Relaxed surfaces of GaCdSbTe (Pmn21)

Miller indices refer to the conventional cell with roughly a = 4.4 Å, b = 8.9 Å, c = 6.3 Å. A slab's termination, or an adsorbate's site, needn't be the most stable one. Unless it was free, the lattice is the bulk crystal's, which may come from another functional.

A (010) slab (4 Cd, 4 Ga, 4 Sb and 4 Te atoms), relaxed in r2SCAN+rVV10:
16
Lattice="4.3986 0 0 0 6.3425 0 0 0 29.9381" pbc="T T F"
Te 0 1.296 6.996
Cd 2.199 2.838 7.741
Ga 0 0.135 9.388
Sb 2.199 4.975 9.472
Sb 0 1.776 11.477
Ga 2.199 3.278 11.501
Cd 0 0.039 13.639
Te 2.199 4.613 13.806
Te 0 1.442 16.132
Cd 2.199 3.21 16.299
Ga 0 0.107 18.437
Sb 2.199 4.947 18.461
Sb 0 1.804 20.466
Ga 2.199 3.306 20.55
Cd 0 6.01 22.197
Te 2.199 4.468 22.942

A (100) slab (6 Cd, 6 Ga, 6 Sb and 6 Te atoms), relaxed in r2SCAN+rVV10:
24
Lattice="6.3425 0 0 0 8.9761 0 0 0 25.3765" pbc="T T F"
Te 4.535 3.221 6.892
Sb 5.04 7.969 6.946
Cd 3.549 5.763 7.705
Ga 3.547 0.959 7.763
Cd 6.195 3.205 9.18
Ga 6.246 7.965 9.308
Te 1.291 5.66 9.373
Sb 1.583 1.036 9.486
Te 4.5 3.284 11.507
Sb 4.792 7.915 11.545
Cd 3.042 5.74 11.635
Ga 3.122 0.991 11.656
Cd 6.214 3.236 13.741
Ga 6.293 7.985 13.72
Sb 1.621 1.061 13.832
Te 1.328 5.692 13.87
Sb 4.754 7.94 15.89
Te 4.462 3.316 16.003
Ga 3.075 1.011 16.068
Cd 3.024 5.771 16.196
Ga 0.375 8.017 17.613
Cd 0.378 3.213 17.671
Sb 1.869 1.007 18.431
Te 1.364 5.756 18.484

A (122) slab (10 Cd, 10 Ga, 10 Sb and 10 Te atoms), relaxed in r2SCAN+rVV10 with the first 8 atoms held:
40
Lattice="10.8452 0 0 -3.7092 10.346 0 0 0 23.6221" pbc="T T F"
Cd 3.561 4.061 11.739
Te 0.741 4.214 11.654
Te 7.948 6.931 11.728
Ga 7.227 1.481 11.788
Sb 4.575 1.484 11.883
Cd -0.078 6.934 11.903
Ga 7.157 9.475 11.922
Sb 4.504 9.392 11.969
Te 7.868 6.683 6.883
Sb 0.727 3.777 7.145
Te 4.231 9.488 7.078
Sb 4.373 1.413 7.319
Cd -0.361 6.245 7.748
Cd 6.922 9.094 7.85
Ga 3.199 3.682 7.942
Ga 6.9 1.329 8.025
Cd 7.211 5.457 9.321
Te 4.358 5.524 9.405
Ga -0.007 2.777 9.48
Te 0.709 8.192 9.495
Cd 3.536 8.282 9.58
Ga 3.597 0.389 9.67
Sb 8.18 2.845 9.705
Sb 0.945 0.336 9.768
Te 7.975 2.941 13.927
Te 4.437 5.66 13.918
Cd -0.042 2.85 14.049
Ga 3.662 0.237 14.073
Sb 1.01 0.254 14.1
Sb 1.008 8.159 14.136
Cd 7.281 5.723 14.241
Ga 3.677 8.229 14.236
Cd 3.241 3.891 15.674
Cd 7.08 1.036 15.788
Ga -0.322 6.642 15.766
Ga 7.048 8.943 15.806
Te 4.321 1.433 16.356
Te 0.612 4.289 16.445
Sb 4.537 9.014 16.593
Sb 8.12 6.745 16.717
